Relaxed surfaces of In5As3S3 (Pmm2)

Miller indices refer to the conventional cell with roughly a = 4.2 Å, b = 12.5 Å, c = 6.0 Å. A slab's termination, or an adsorbate's site, needn't be the most stable one. Unless it was free, the lattice is the bulk crystal's, which may come from another functional.

A (100) slab (9 As, 15 In and 9 S atoms), relaxed in r2SCAN with the first 11 atoms held:
33
Lattice="5.998 0 0 0 12.5295 0 0 0 24.8128" pbc="T T F"
In 5.996 0 11.359
As 1.408 2.218 11.359
In 5.835 4.341 11.359
S 1.276 6.265 11.359
In 5.835 8.188 11.359
As 1.408 10.311 11.359
As 4.428 0 13.454
In 2.966 2.195 13.454
S 4.359 4.28 13.454
S 4.359 8.25 13.454
In 2.966 10.335 13.454
S 0.726 6.265 6.521
As 1.618 2.219 6.836
As 1.618 10.31 6.836
In 0.387 0 7.528
In 0.148 4.204 7.628
In 0.148 8.325 7.628
As 4.412 0 9.21
In 2.892 2.177 9.184
In 2.892 10.352 9.184
S 4.314 4.309 9.294
S 4.314 8.221 9.294
S 1.324 6.265 15.316
As 1.395 2.206 15.557
In 5.847 4.396 15.609
In 5.847 8.133 15.609
As 1.395 10.324 15.557
In 5.977 0 15.66
In 3.416 2.083 17.205
In 3.416 10.446 17.205
S 4.363 4.26 17.524
S 4.363 8.27 17.524
As 4.708 0 18.018

A (110) slab (18 As, 30 In and 18 S atoms), relaxed in r2SCAN with the first 24 atoms held:
66
Lattice="11.996 0 0 0 13.2113 0 0 0 26.2589" pbc="T T F"
In 5.996 11.883 11.143
In 11.994 11.883 11.143
As 1.408 0.775 11.846
As 7.406 0.775 11.846
S 4.359 7.16 11.772
S 10.357 7.16 11.772
In 2.966 9.138 12.434
In 8.964 9.138 12.434
In 5.835 2.789 12.519
In 11.833 2.789 12.519
S 1.276 4.613 13.129
S 7.273 4.613 13.129
As 4.428 11.219 13.129
As 10.426 11.219 13.129
In 5.835 6.437 13.739
In 11.833 6.437 13.739
In 2.966 0.089 13.825
In 8.964 0.089 13.825
As 1.408 8.451 14.413
As 7.406 8.451 14.413
S 4.359 2.066 14.486
S 10.357 2.066 14.486
In 5.996 10.555 15.116
In 11.994 10.555 15.116
As 1.777 2.19 7.629
S 4.433 8.997 7.761
In 0.976 12.909 7.81
S 10.496 8.431 7.851
As 6.567 1.42 7.97
In 2.925 10.786 8.34
S 6.78 5.937 8.554
In 9.356 10.256 8.848
In 0.239 3.751 8.994
In 5.938 3.768 9.026
As 10.53 12.587 8.96
As 4.899 13.039 9.009
S 1.28 5.898 9.076
In 5.571 7.807 9.609
In 8.75 1.279 9.661
In 11.866 7.753 9.778
In 3.066 1.514 9.887
As 7.353 9.726 10.406
As 1.476 9.83 10.405
S 10.286 3.249 10.476
S 4.178 3.599 10.799
S 10.176 5.627 15.46
S 4.288 5.978 15.783
As 7.474 12.608 15.854
As 1.355 12.712 15.853
In 9.064 7.712 16.372
In 5.868 1.474 16.481
In 2.752 7.947 16.597
In 11.569 1.419 16.65
S 7.278 3.329 17.183
In 11.936 5.459 17.233
In 6.237 5.475 17.265
As 10.897 9.398 17.25
As 4.532 9.851 17.299
In 3.358 12.182 17.41
S 0.782 3.289 17.705
In 8.923 11.652 17.919
As 0.569 7.806 18.288
S 4.498 0.795 18.407
In 6.973 9.529 18.449
S 10.431 0.23 18.497
As 7.775 7.036 18.63

A (010) slab (3 As, 5 In and 3 S atoms), relaxed in r2SCAN with the first 3 atoms held:
11
Lattice="4.1891 0 0 0 5.998 0 0 0 24.675" pbc="T T F"
S 2.095 4.359 11.45
In 0 5.835 11.511
S 0 1.276 13.435
As 2.095 4.239 6.901
In 0 5.582 7.616
In 2.095 3.032 9.272
As 0 1.458 9.409
S 2.095 4.347 15.151
In 0 5.808 15.368
In 2.095 2.422 16.664
As 0 1.219 17.599

A (121) slab (12 As, 20 In and 12 S atoms), relaxed in r2SCAN with the first 17 atoms held:
44
Lattice="7.3161 0 0 -2.5187 14.2888 0 0 0 26.1911" pbc="T T F"
As 5.951 4.859 10.916
In 4.664 7.153 11.149
In 3.511 14.025 11.083
As 1.034 13.607 11.795
S 2.254 6.681 11.883
In 2.397 1.652 12.154
S -1.473 8.444 12.795
As -0.088 1.258 12.872
In 4.664 10.527 12.998
In 6.029 3.584 13.193
S 2.254 10.162 13.792
As 3.553 3.208 13.928
In 1.112 12.374 14.095
In 2.265 5.502 14.16
As -1.365 11.956 14.807
S -0.145 5.03 14.895
In 7.314 0.001 15.165
As 1.227 6.191 7.693
In 3.896 5.814 7.916
S -0.306 13.431 7.892
As 5.75 0.827 8.582
In 0.973 1.069 8.614
S 4.901 8.061 8.795
In 0.142 8.278 8.758
In 4.91 3.275 9.038
S 1.126 10.179 9.77
As 2.385 2.894 9.857
In -0.288 12.155 9.964
In 1.114 5.171 10.119
S 4.633 11.784 10.807
As 2.325 13.903 15.854
S 2.812 6.887 16.146
In 3.676 1.918 16.234
In 2.178 9.34 16.159
S -0.251 8.903 16.79
In 0.407 6.506 17.009
As 1.373 0.955 17.21
In -1.778 11.186 17.283
In -0.193 3.012 17.922
In 1.692 12.492 17.937
S 4.745 3.147 18.04
As 3.229 10.39 18.325
As -0.704 13.286 18.753
S 0.713 5.031 18.883

A (100) slab (18 As, 30 In and 18 S atoms), relaxed in r2SCAN with the first 32 atoms held:
66
Lattice="11.996 0 0 0 12.5295 0 0 0 26.9074" pbc="T T F"
As 4.428 0 11.359
As 10.426 0 11.359
In 2.966 2.195 11.359
In 8.964 2.195 11.359
S 4.359 4.28 11.359
S 10.357 4.28 11.359
S 4.359 8.25 11.359
S 10.357 8.25 11.359
In 2.966 10.335 11.359
In 8.964 10.335 11.359
In 5.996 0 13.454
In 11.994 0 13.454
As 1.408 2.218 13.454
As 7.406 2.218 13.454
In 5.835 4.341 13.454
In 11.833 4.341 13.454
S 1.276 6.265 13.454
S 7.273 6.265 13.454
In 5.835 8.188 13.454
In 11.833 8.188 13.454
As 1.408 10.311 13.454
As 7.406 10.311 13.454
As 4.428 0 15.548
As 10.426 0 15.548
In 2.966 2.195 15.548
In 8.964 2.195 15.548
S 4.359 4.28 15.548
S 10.357 4.28 15.548
S 4.359 8.25 15.548
S 10.357 8.25 15.548
In 2.966 10.335 15.548
In 8.964 10.335 15.548
As 11.004 0 6.857
S 10.366 4.39 7.53
S 10.366 8.14 7.53
In 9.783 2.116 7.55
In 9.783 10.413 7.55
S 6.788 6.265 8.478
As 7.514 2.185 9.045
As 7.514 10.344 9.045
As 1.734 2.206 9.063
As 1.734 10.324 9.063
In 0.311 0 9.318
In 0.092 4.247 9.342
In 0.092 8.282 9.342
In 6.269 0 9.624
S 1.415 6.265 9.561
In 6.125 4.301 9.658
In 6.125 8.229 9.658
In 0.127 4.301 17.249
In 0.127 8.229 17.249
In 0.271 0 17.283
S 7.413 6.265 17.346
In 6.309 0 17.589
In 6.09 4.247 17.565
In 6.09 8.282 17.565
As 7.732 2.206 17.844
As 7.732 10.324 17.844
As 1.516 2.185 17.862
As 1.516 10.344 17.862
S 0.79 6.265 18.429
In 3.785 2.116 19.357
S 4.368 4.39 19.378
S 4.368 8.14 19.378
In 3.785 10.413 19.357
As 5.006 0 20.051
